Relaxed surfaces of Ag2Bi4CO9 (Fmm2)

Miller indices refer to the conventional cell with roughly a = 30.1 Å, b = 5.6 Å, c = 5.6 Å. A slab's termination, or an adsorbate's site, needn't be the most stable one. Unless it was free, the lattice is the bulk crystal's, which may come from another functional.

A (311) slab (6 Ag, 12 Bi, 3 C and 27 O atoms), relaxed in r2SCAN+rVV10 with the first 20 atoms held:
48
Lattice="3.9218 0 0 -1.8944 16.2204 0 0 0 25.2172" pbc="T T F"
Ag 2.396 11.418 10.584
O -0.05 15.796 10.678
O 0.992 3.168 10.944
Bi 1.933 5.581 10.885
O -0.053 6.691 11.388
O 3.563 1.627 11.778
C 0.075 2.839 11.789
O -0.495 12.582 12.024
Ag 0.413 10.707 12.412
O 1.93 15.07 12.544
O -0.359 3.74 12.6
O 1.443 8.876 12.686
Bi 1.889 0.008 12.924
O 1.844 5.995 13.176
Bi 0.098 7.236 13.476
Bi 2.081 13.257 13.715
Ag 2.351 9.996 14.239
O -0.095 14.374 14.333
Bi 1.889 4.159 14.539
O 0.947 1.746 14.599
O 0.215 4.944 6.909
Bi 2.099 6.66 7.29
O -0.041 7.914 7.577
C -0.276 4.253 7.874
O 0.001 3.086 8.185
O 2.719 4.932 8.594
Ag 0.54 11.993 8.584
O -0.038 13.96 8.569
O 0.002 0.271 8.813
O 1.606 10.191 9.005
Bi 1.882 1.298 9.353
O 1.771 7.243 9.385
Bi 0.126 8.713 9.516
Bi 2.182 14.549 9.735
O -0.097 5.308 15.179
C 0.12 1.518 15.559
O -0.671 11.225 15.713
O 3.799 0.25 15.833
O 3.479 2.454 16.193
O 1.899 13.773 16.205
Ag 0.218 9.361 16.258
Bi -0.049 14.941 16.464
O 1.855 4.524 16.732
Bi -0.071 5.112 17.305
O 0.212 7.413 17.332
Bi 2.149 12.058 17.407
Ag 2.164 7.836 17.516
O -0.044 13.12 17.897

A (100) slab (2 Ag, 4 Bi, 1 C and 9 O atoms), relaxed in r2SCAN+rVV10 with the first 6 atoms held:
16
Lattice="3.9218 0 0 -0.0443 3.9215 0 0 0 29.5762" pbc="T T F"
Bi 0.094 3.784 12.561
O 2.386 1.518 13.655
C 1.952 1.947 14.788
O 1.036 2.854 14.788
O 2.386 1.518 15.922
Bi 0.094 3.784 17.015
Ag 3.476 3.736 8.063
O 1.494 3.669 8.569
Bi 1.993 1.877 10.063
O 0.151 1.813 11.285
O 2.074 3.72 11.378
O 2.074 3.72 18.198
O 0.151 1.813 18.291
Bi 1.993 1.877 19.513
O 1.494 3.669 21.007
Ag 3.476 3.736 21.513

A (511) slab (8 Ag, 16 Bi, 4 C and 36 O atoms), relaxed in r2SCAN+rVV10 with the first 24 atoms held:
64
Lattice="3.9218 0 0 -1.85 18.017 0 0 0 27.1624" pbc="T T F"
Bi 2.022 11.396 11.482
O -0.27 7.343 11.555
O -0.009 4.468 11.742
C 0.164 8.528 11.812
O 0.035 12.381 12.2
Bi 1.977 5.525 12.348
Ag -1.437 17.173 12.372
Bi 0.142 2.455 12.521
O -0.27 9.245 12.789
O 1.888 3.424 13.352
O 1.933 11.337 13.81
O 1.532 14.257 13.915
O 1.443 0.003 14.018
Ag 0.501 16.106 14.018
O 1.036 6.887 14.341
Bi 0.186 12.491 14.355
O -0.315 5.21 14.845
Bi 1.977 9.263 14.772
O -0.053 2.334 15.032
C 0.119 6.394 15.102
O -0.009 10.247 15.49
Bi 1.933 3.391 15.639
Ag -1.482 15.039 15.663
Bi 0.098 0.321 15.811
Ag 2.469 2.353 7.344
O 2.055 15.566 7.281
O 3.461 0.48 7.398
O 0.641 11.58 7.634
O 1.926 4.288 7.75
Bi 0.468 16.74 7.856
Bi 2.098 13.465 8.225
O 0.034 6.725 8.377
O 0.036 9.598 8.502
C 0.071 10.852 8.526
O 0.138 14.482 8.93
Bi 0.184 4.679 8.967
Ag 0.487 1.38 9.08
Bi 1.87 7.674 9.09
O -0.504 11.533 9.517
O 1.849 5.797 10.168
O 1.957 13.471 10.525
O 1.588 16.362 10.614
Ag 2.407 0.187 10.685
O 1.52 2.061 10.837
Bi 0.217 14.624 11.043
O 1.123 8.995 11.078
O -0.389 7.18 16.002
O 1.87 1.314 16.694
O 1.974 9.08 17.079
O -0.597 16.156 17.238
Ag 0.437 14.317 17.565
O 0.092 5.075 17.654
Bi 0.062 9.885 17.75
Bi 2.418 6.783 17.959
O -0.1 2.941 18.221
O 0.586 12.357 18.331
O 3.873 0.341 18.37
C -0.423 4.182 18.448
O 0.032 7.928 18.741
Ag 2.527 12.593 18.702
Bi 1.975 1.401 18.889
Bi -1.631 16.422 19.158
O 2.646 4.515 19.312
O 0.113 17.342 19.863

A (711) slab (8 Ag, 16 Bi, 4 C and 36 O atoms), relaxed in r2SCAN+rVV10 with the first 26 atoms held:
64
Lattice="3.9218 0 0 -1.8057 20.4177 0 0 0 25.8392" pbc="T T F"
Bi -0.006 17.358 10.902
C 2.102 20.409 10.856
Bi 1.844 2.875 10.993
O 1.399 7.943 10.952
Bi 0.053 6.128 11.102
Ag 0.368 9.75 11.351
O -0.095 15.123 11.554
O -0.54 11.64 11.66
O 3.474 0.542 11.936
O -0.142 3.731 11.86
Ag 2.307 8.432 12.803
O 1.885 13.777 13.037
O -0.947 18.382 13.088
O 1.755 2.441 13.281
O 1.624 16.645 13.315
Bi 2.036 11.665 13.481
Bi -0.05 14.722 13.805
C 2.058 17.772 13.759
Bi 1.8 0.239 13.897
O 1.355 5.306 13.855
Bi 0.009 3.492 14.005
Ag 0.324 7.114 14.254
O -0.139 12.487 14.457
O -0.584 9.004 14.564
O 3.735 1.095 14.764
O 1.624 18.323 14.839
O 0.768 3.339 7.283
O 1.9 18.985 7.339
O 1.914 7.756 7.669
O 3.752 1.365 7.791
Bi 1.91 16.905 7.891
C 0.038 2.633 8.031
Bi 1.914 5.523 8.133
O 1.288 10.691 8.11
Bi -0.35 20.087 8.062
Ag 0.323 12.58 8.315
Bi 0.309 8.805 8.45
O -0.077 17.708 8.624
O -0.411 14.475 8.773
O -0.04 6.295 8.934
O 3.409 3.174 9.081
Ag 2.323 11.174 9.885
O 1.911 16.493 10.042
O 0.996 0.523 10.221
O 1.81 5.081 10.324
O 1.637 19.319 10.371
Bi 2.193 14.248 10.481
Ag 2.266 5.829 15.744
O -0.642 16.174 15.705
O 1.9 11.394 15.893
O 1.893 14.459 15.902
O 0.032 20.301 16.148
C 2.286 15.59 16.331
Bi 2.309 9.014 16.514
Bi -0.041 12.148 16.634
O -0.348 7.218 16.886
Bi 0.279 17.999 16.921
Bi 3.834 0.647 16.959
Ag 2.209 3.359 17.339
O -0.07 10.155 17.339
O 1.776 16.195 17.341
Ag 0.208 5.384 17.634
O 2.059 19.056 17.649
O 0.263 3.259 17.689
